Relaxed surfaces of FW4Si8N16 (P63/mmc)

Miller indices refer to the conventional cell with roughly a = 5.8 Å, c = 20.3 Å. A slab's termination, or an adsorbate's site, needn't be the most stable one. Unless it was free, the lattice is the bulk crystal's, which may come from another functional.

A (0001) slab with O added as an adsorbate (4 F, 64 N, 1 O, 32 Si and 16 W atoms), relaxed in r2SCAN with the first 99 atoms held:
117
Lattice="5.827 0 0 0 10.0926 0 0 0 35.654" pbc="T T F"
F 0 0.003 5.855
Si 0 0.002 7.445
N 0 8.382 7.846
N 1.481 0.851 7.855
N 4.346 0.851 7.855
N 0 3.359 7.909
N 2.913 3.358 7.91
N 1.454 5.892 7.904
N 4.373 5.892 7.904
N 2.913 8.414 7.907
Si 2.913 5.043 8.344
Si 2.913 0.004 8.385
Si 1.452 2.504 8.384
Si 4.375 2.504 8.384
Si 0 5.045 8.382
Si 1.449 7.585 8.383
Si 4.378 7.585 8.383
N 0 0 10.08
N 2.913 -0.001 10.134
N 1.456 2.524 10.134
N 4.371 2.524 10.134
N 0 5.045 10.134
N 2.913 5.046 10.08
N 1.457 7.57 10.134
N 4.37 7.57 10.134
W 0 1.651 11.348
W 2.913 1.682 11.348
W 1.484 4.221 11.348
W 4.343 4.221 11.348
W 0 6.728 11.348
W 2.913 6.697 11.348
W 1.43 9.267 11.348
W 4.397 9.267 11.348
N 0 0 12.617
N 2.913 -0.001 12.563
N 1.456 2.524 12.563
N 4.371 2.524 12.563
N 0 5.045 12.563
N 2.913 5.046 12.617
N 1.457 7.57 12.563
N 4.37 7.57 12.563
Si 2.913 0.003 14.296
Si 1.459 2.522 14.296
Si 4.368 2.522 14.296
Si 0 5.049 14.296
Si 1.454 7.568 14.296
Si 4.373 7.568 14.296
Si 0 0 14.701
Si 2.913 5.046 14.701
N 1.499 0.865 14.774
N 4.328 0.865 14.774
N 2.913 3.316 14.774
N 0 3.364 14.779
N 1.415 5.912 14.774
N 4.412 5.912 14.774
N 0 8.362 14.774
N 2.913 8.411 14.779
F 0 0 16.577
F 2.913 5.046 16.577
N 0 1.73 18.38
N 2.913 1.682 18.375
N 1.415 4.181 18.38
N 4.412 4.181 18.38
N 0 6.728 18.375
N 2.913 6.777 18.38
N 1.499 9.227 18.38
N 4.328 9.227 18.38
Si 0 0 18.453
Si 2.913 5.046 18.453
Si 1.454 2.524 18.858
Si 4.373 2.524 18.858
Si 0 5.044 18.858
Si 1.459 7.571 18.858
Si 4.368 7.571 18.858
Si 2.913 10.09 18.858
N 0 0 20.537
N 2.913 5.046 20.537
N 2.913 0.001 20.591
N 1.457 2.523 20.591
N 4.37 2.523 20.591
N 0 5.047 20.591
N 1.456 7.569 20.591
N 4.371 7.569 20.591
W 1.43 0.825 21.805
W 4.397 0.825 21.805
W 0 3.364 21.805
W 2.913 3.396 21.805
W 1.484 5.872 21.805
W 4.343 5.872 21.805
W 0 8.442 21.805
W 2.913 8.411 21.805
N 2.913 0.001 23.02
N 1.457 2.523 23.02
N 4.37 2.523 23.02
N 0 5.047 23.02
N 1.456 7.569 23.02
N 4.371 7.569 23.02
N 0 0 23.074
N 2.913 5.046 23.074
Si 5.789 5.064 24.743
Si 1.443 2.486 24.753
Si 4.342 2.567 24.784
Si 1.489 7.533 24.78
Si 4.378 7.574 24.766
Si 2.914 10.089 24.773
Si 5.825 10.087 24.809
N 5.802 1.672 25.245
N 1.358 4.148 25.22
N 0.007 6.728 25.248
N 1.462 9.238 25.247
N 2.903 1.682 25.254
N 4.37 9.252 25.251
N 4.39 4.223 25.351
N 2.953 6.783 25.362
Si 3.236 5.248 26.159
O 1.846 4.46 26.564
F 3.862 5.608 27.564

A (0001) slab (4 F, 64 N, 32 Si and 16 W atoms), relaxed in r2SCAN with the first 99 atoms held:
116
Lattice="5.827 0 0 0 10.0926 0 0 0 35.654" pbc="T T F"
F 0 0.003 5.855
Si 0 0.002 7.445
N 0 8.382 7.846
N 1.481 0.851 7.855
N 4.346 0.851 7.855
N 0 3.359 7.909
N 2.913 3.358 7.91
N 1.454 5.892 7.904
N 4.373 5.892 7.904
N 2.913 8.414 7.907
Si 2.913 5.043 8.344
Si 2.913 0.004 8.385
Si 1.452 2.504 8.384
Si 4.375 2.504 8.384
Si 0 5.045 8.382
Si 1.449 7.585 8.383
Si 4.378 7.585 8.383
N 0 0 10.08
N 2.913 -0.001 10.134
N 1.456 2.524 10.134
N 4.371 2.524 10.134
N 0 5.045 10.134
N 2.913 5.046 10.08
N 1.457 7.57 10.134
N 4.37 7.57 10.134
W 0 1.651 11.348
W 2.913 1.682 11.348
W 1.484 4.221 11.348
W 4.343 4.221 11.348
W 0 6.728 11.348
W 2.913 6.697 11.348
W 1.43 9.267 11.348
W 4.397 9.267 11.348
N 0 0 12.617
N 2.913 -0.001 12.563
N 1.456 2.524 12.563
N 4.371 2.524 12.563
N 0 5.045 12.563
N 2.913 5.046 12.617
N 1.457 7.57 12.563
N 4.37 7.57 12.563
Si 2.913 0.003 14.296
Si 1.459 2.522 14.296
Si 4.368 2.522 14.296
Si 0 5.049 14.296
Si 1.454 7.568 14.296
Si 4.373 7.568 14.296
Si 0 0 14.701
Si 2.913 5.046 14.701
N 1.499 0.865 14.774
N 4.328 0.865 14.774
N 2.913 3.316 14.774
N 0 3.364 14.779
N 1.415 5.912 14.774
N 4.412 5.912 14.774
N 0 8.362 14.774
N 2.913 8.411 14.779
F 0 0 16.577
F 2.913 5.046 16.577
N 0 1.73 18.38
N 2.913 1.682 18.375
N 1.415 4.181 18.38
N 4.412 4.181 18.38
N 0 6.728 18.375
N 2.913 6.777 18.38
N 1.499 9.227 18.38
N 4.328 9.227 18.38
Si 0 0 18.453
Si 2.913 5.046 18.453
Si 1.454 2.524 18.858
Si 4.373 2.524 18.858
Si 0 5.044 18.858
Si 1.459 7.571 18.858
Si 4.368 7.571 18.858
Si 2.913 10.09 18.858
N 0 0 20.537
N 2.913 5.046 20.537
N 2.913 0.001 20.591
N 1.457 2.523 20.591
N 4.37 2.523 20.591
N 0 5.047 20.591
N 1.456 7.569 20.591
N 4.371 7.569 20.591
W 1.43 0.825 21.805
W 4.397 0.825 21.805
W 0 3.364 21.805
W 2.913 3.396 21.805
W 1.484 5.872 21.805
W 4.343 5.872 21.805
W 0 8.442 21.805
W 2.913 8.411 21.805
N 2.913 0.001 23.02
N 1.457 2.523 23.02
N 4.37 2.523 23.02
N 0 5.047 23.02
N 1.456 7.569 23.02
N 4.371 7.569 23.02
N 0 0 23.074
N 2.913 5.046 23.074
Si 0 0.003 24.81
Si 2.913 0.002 24.772
Si 1.462 2.543 24.77
Si 4.365 2.543 24.77
Si 0 5.043 24.769
Si 1.465 7.553 24.771
Si 4.362 7.553 24.771
N 0 1.689 25.244
N 2.914 1.687 25.245
N 0 6.725 25.247
N 1.433 4.196 25.3
N 4.394 4.196 25.3
N 2.914 6.757 25.309
N 1.46 9.247 25.25
N 4.367 9.247 25.25
Si 2.914 5.045 25.712
F 2.914 5.043 27.301
